Relaxed surfaces of MgEu4P2C3 (C2)

Miller indices refer to the conventional cell with roughly a = 5.6 Å, b = 5.6 Å, c = 12.7 Å, beta = 96.9°. A slab's termination, or an adsorbate's site, needn't be the most stable one. Unless it was free, the lattice is the bulk crystal's, which may come from another functional.

A (001) slab (3 C, 4 Eu, 1 Mg and 2 P atoms, net moment 28 μB), relaxed in RPBE with the first 2 atoms held:
10
Lattice="4.0947 0 0 0.031 4.0946 0 0 0 25.7471" pbc="T T F"
P 1.487 1.48 12.019
Eu 3.558 3.535 12.793
Eu 1.487 1.481 7.674
P 3.55 3.528 8.503
Mg 1.505 3.528 10.25
Eu 1.557 1.561 15.112
C 3.583 3.528 15.446
C 0.049 0.007 16.525
C 0.689 0.621 17.54
Eu 2.689 2.517 18.032

A (001) slab with N added as an adsorbate (6 C, 8 Eu, 2 Mg, 1 N and 4 P atoms, net moment 55 μB), relaxed in RPBE with the first 10 atoms held:
21
Lattice="-4.0637 4.0946 0 -4.1257 -4.0946 0 0 0 25.7471" pbc="T T F"
Eu -2.639 -2.613 6.424
Eu -2.608 1.481 6.424
P -4.671 -0.567 7.253
P -0.576 -0.567 7.253
Mg -6.715 -0.566 9
Mg -2.621 -0.566 9
P -2.639 -2.615 10.769
P -2.608 1.48 10.769
Eu -4.662 -0.559 11.543
Eu -0.568 -0.559 11.543
Eu -6.655 1.512 14.021
Eu -2.498 1.6 13.963
C -4.503 3.604 13.959
C -4.603 -0.608 14.268
C -4.108 3.819 15.239
C -4.004 -0.05 15.352
C -7.527 0.257 16.294
C -3.411 0.528 16.416
Eu -5.473 -1.48 17.011
Eu -5.11 2.579 17.174
N -7.353 0.046 17.629

A (001) slab with N added as an adsorbate (6 C, 8 Eu, 2 Mg, 1 N and 4 P atoms, net moment 54.9 μB), relaxed in RPBE with the first 10 atoms held:
21
Lattice="-4.0637 4.0946 0 -4.1257 -4.0946 0 0 0 25.7471" pbc="T T F"
Eu -2.639 -2.613 6.424
Eu -2.608 1.481 6.424
P -4.671 -0.567 7.253
P -0.576 -0.567 7.253
Mg -6.715 -0.566 9
Mg -2.621 -0.566 9
P -2.639 -2.615 10.769
P -2.608 1.48 10.769
Eu -4.662 -0.559 11.543
Eu -0.568 -0.559 11.543
Eu -6.611 1.341 13.941
C -0.66 -0.448 14.001
Eu -2.538 1.438 14.184
C -4.686 -0.459 14.346
C -4.231 3.088 15.112
C -4.07 -1.173 15.33
C -3.436 -1.844 16.298
C -3.647 2.719 16.278
N -2.885 1.687 16.755
Eu -5.137 0.599 16.899
Eu -0.958 0.59 17.318

A (001) slab (6 C, 8 Eu, 2 Mg and 4 P atoms, net moment 55.9 μB), relaxed in RPBE with the first 10 atoms held:
20
Lattice="-4.0637 4.0946 0 -4.1257 -4.0946 0 0 0 25.7471" pbc="T T F"
Eu -2.639 -2.613 6.424
Eu -2.608 1.481 6.424
P -4.671 -0.567 7.253
P -0.576 -0.567 7.253
Mg -6.715 -0.566 9
Mg -2.621 -0.566 9
P -2.639 -2.615 10.769
P -2.608 1.48 10.769
Eu -4.662 -0.559 11.543
Eu -0.568 -0.559 11.543
Eu -2.56 -2.53 13.863
Eu -2.528 1.564 13.863
C -4.627 -0.571 14.195
C -4.596 3.526 14.196
C -8.128 0.006 15.274
C -4.033 0.005 15.272
C -7.486 0.62 16.288
C -3.393 0.619 16.286
Eu -5.497 -1.599 16.784
Eu -5.467 2.496 16.784
